Relaxed crystal structures

NaBaBO3 (C2/m), relaxed in PBE:
{"group": "C2/m", "cell": {"a": 9.642, "b": 5.606, "c": 6.267, "beta": 99.25}, "sites": [["Na", "2a", 0, 0, 0], ["Na", "2c", 0, 0, 0.5], ["Ba", "4i", 0.3318, 0, 0.2582], ["B", "4i", 0.3339, 0, 0.7492], ["O", "4i", 0.2053, 0, 0.8246], ["O", "8j", 0.1015, 0.2859, 0.2912]]}

BaB2O3F2 (P31m), relaxed in PBE:
{"group": "P31m", "cell": {"a": 4.598, "c": 4.938}, "sites": [["Ba", "1a", 0, 0, 0.558], ["B", "2b", "1/3", "2/3", 0.0401], ["F", "2b", "1/3", "2/3", 0.352], ["O", "3c", 0.4061, 0, -0.0445]]}

BaBOF3 (P21), relaxed in PBE:
{"group": "P2_1", "cell": {"a": 4.723, "b": 4.398, "c": 8.15, "beta": 105.01}, "sites": [["Ba", "2a", 0.6795, 0.667, 0.316], ["B", "2a", 0.088, 0.0947, 0.0783], ["O", "2a", 0.0581, 0.7692, 0.066], ["F", "2a", 0.0079, 0.1859, 0.2334], ["F", "2a", 0.4066, 0.1632, 0.1207], ["F", "2a", 0.741, 0.1698, 0.5106]]}

BaB2O3F2 (P21), relaxed in PBE:
{"group": "P2_1", "cell": {"a": 4.485, "b": 4.294, "c": 9.402, "beta": 91.12}, "sites": [["Ba", "2a", 0.7404, 0.47, 0.3378], ["B", "2a", 0.1737, 1.0156, 0.137], ["B", "2a", 0.6747, 0.9865, -0.0024], ["O", "2a", 0.8629, -0.0602, 0.1218], ["O", "2a", 0.2383, 0.3444, 0.1327], ["O", "2a", 0.6298, 0.3433, -0.0329], ["F", "2a", 0.2616, 0.9159, 0.2813], ["F", "2a", 0.7527, 0.9614, 0.4993]]}

BaB2O2F4 (C2), relaxed in PBE:
{"group": "C2", "cell": {"a": 13.164, "b": 4.493, "c": 5.899, "beta": 129.61}, "sites": [["Ba", "2a", 0, 0, 0], ["B", "4c", 0.2478, 0.4029, 0.1091], ["O", "4c", 0.227, 0.0899, 0.0438], ["F", "4c", 0.1249, 0.5053, 0.0573], ["F", "4c", 0.35, 0.4413, 0.4275]]}

BaBOF3 (Cc), relaxed in PBE:
{"group": "Cc", "cell": {"a": 4.735, "b": 15.816, "c": 4.43, "beta": 91.91}, "sites": [["Ba", "4a", 0.53, 0.1584, 0.667], ["B", "4a", 0.0249, 0.0397, 0.1003], ["O", "4a", -0.0408, 0.0315, 0.7828], ["F", "4a", -0.117, 0.1169, 0.1953], ["F", "4a", 0.3277, 0.0618, 0.1497], ["F", "4a", 0.5112, 0.2558, 0.1723]]}

Ba(BF4)F (Pmn21), relaxed in PBE:
{"group": "Pmn2_1", "cell": {"a": 5.05, "b": 8.701, "c": 4.565}, "sites": [["Ba", "2a", 0, 0.1606, 0], ["B", "2a", 0, 0.641, 0.0917], ["F", "2a", 0, 0.4889, 0.0025], ["F", "2a", 0, 0.6562, 0.3988], ["F", "2a", 0, 0.9866, 0.4978], ["F", "4b", 0.228, 0.7202, 0.9847]]}

BaBe(BF4)F3 (P21), relaxed in PBE:
{"group": "P2_1", "cell": {"a": 5.047, "b": 4.542, "c": 12.201, "beta": 95.22}, "sites": [["Ba", "2a", 0.6776, 0.622, 0.2556], ["Be", "2a", 0.0076, -0.039, 0.0736], ["B", "2a", 0.2218, 0.2184, 0.3998], ["F", "2a", -0.1367, 0.7095, -0.0056], ["F", "2a", 0.7847, 0.1016, 0.1378], ["F", "2a", 0.2035, -0.2151, 0.1529], ["F", "2a", 0.2062, 0.5255, 0.3787], ["F", "2a", -0.0235, 1.0953, 0.358], ["F", "2a", 0.4313, 0.1128, 0.3383], ["F", "2a", 0.2773, 0.154, 0.5106]]}

LiBa(BF4)F2 (P21), relaxed in PBE:
{"group": "P2_1", "cell": {"a": 4.913, "b": 4.496, "c": 11.356, "beta": 102.41}, "sites": [["Ba", "2a", 0.1152, 0, 0.2289], ["Li", "2a", 0.7021, 0.2541, 0.0014], ["B", "2a", 0.6934, 0.5953, 0.3867], ["F", "2a", 0.7528, 0.515, 0.5067], ["F", "2a", 0.6861, 0.9074, 0.37], ["F", "2a", 0.4288, 0.4854, 0.3256], ["F", "2a", 0.8963, 0.483, 0.3256], ["F", "2a", 0.0399, 0.4994, 0.0825], ["F", "2a", 0.5512, -0.0001, 0.1023]]}

BaB2O3F2 (P63cm), relaxed in PBE:
{"group": "P6_3cm", "cell": {"a": 4.598, "c": 9.878}, "sites": [["Ba", "2a", 0, 0, 0.279], ["B", "4b", "1/3", "2/3", 0.02], ["F", "4b", "1/3", "2/3", 0.1759], ["O", "6c", 0.406, 0, -0.0223]]}
